Relaxed surfaces of GdPdP (P63/mmc)

Miller indices refer to the conventional cell with roughly a = 4.2 Å, c = 7.7 Å. A slab's termination, or an adsorbate's site, needn't be the most stable one. Unless it was free, the lattice is the bulk crystal's, which may come from another functional.

A (0001) slab (4 Gd, 4 P and 4 Pd atoms, net moment 28.2 μB), relaxed in RPBE:
12
Lattice="4.2218 0 0 0 7.3124 0 0 0 23.1693" pbc="T T F"
Gd 0 7.122 8.113
P 2.111 1.238 9.446
Pd 0 2.426 9.524
P 0 4.845 9.831
Pd 2.111 6.106 9.78
Gd 2.111 3.577 11.466
Gd 0 0.079 11.703
P 2.111 6.124 13.339
Pd 0 4.863 13.389
Pd 2.111 1.231 13.645
P 0 2.418 13.724
Gd 2.111 3.846 15.057

A (0001) slab with C added as an adsorbate (1 C, 8 Gd, 8 P and 8 Pd atoms, net moment 56.7 μB), relaxed in RPBE with the first 14 atoms held:
25
Lattice="4.2218 7.3124 0 -4.2218 7.3124 0 0 0 23.1693" pbc="T T F"
Gd 0 7.122 6.863
Gd 0 14.434 6.863
P -2.111 8.55 8.196
P 2.111 8.55 8.196
Pd 0 2.426 8.274
Pd 0 9.738 8.274
Pd -2.111 6.106 8.53
Pd 2.111 6.106 8.53
P 0 4.845 8.581
P 0 12.157 8.581
Gd -2.111 10.89 10.216
Gd 2.111 10.89 10.216
Gd 0 0.079 10.453
Gd 0 7.391 10.453
Pd 0 12.202 12.034
P -2.091 6.107 12.071
P 2.091 6.107 12.071
Pd 0 4.873 12.333
P 0 9.728 12.289
Pd -2.154 8.572 12.393
Pd 2.154 8.572 12.393
P 0 2.374 12.711
Gd -1.941 11.211 13.959
Gd 1.941 11.211 13.959
C 0 3.405 14.13
